Relaxed structures from a DFT study of a free-standing (100) film of 5 cation layers cut from monoclinic (P21/c) ZrO2; bare

They can include metastable forms, forms that only their symmetry keeps from distorting, and reference structures, such as a clean host or a free molecule. Many lattices were held, and may come from another functional. Learned potentials proposed many of the starting structures, and made any amorphous part.

A film (20 O and 10 Zr atoms), relaxed in r2SCAN+rVV10:
30
Lattice="5.2336 0 0 0 5.2913 0 0 0 26" pbc="T T F"
O 0.967 1.298 7.019
O 1.665 3.943 7.021
Zr 2.259 0.251 8.052
Zr 0.372 2.895 8.052
O 3.87 1.547 8.815
O 3.995 4.194 8.817
O 1.35 1.694 9.494
O 1.28 4.341 9.496
Zr 4.978 0.323 10.266
Zr 2.884 2.971 10.263
O 4.425 2.13 11.281
O 3.441 4.776 11.291
O 1.818 2.911 12.048
O 0.815 0.267 12.061
Zr 0.237 2.08 13.066
Zr 2.387 4.719 13.078
O 3.892 0.735 13.915
O 3.966 3.37 13.873
O 1.212 3.487 14.445
O 1.384 0.842 14.499
Zr 2.874 2.171 15.286
Zr 4.984 4.817 15.309
O 3.166 4.17 16.049
O 4.626 1.538 16.246
O 2.087 2.247 17.241
O 5.213 4.615 17.37
Zr 0.614 1.158 18.051
Zr 3.372 3.758 18.053
O 2.223 5.139 18.779
O 4.611 2.345 18.981
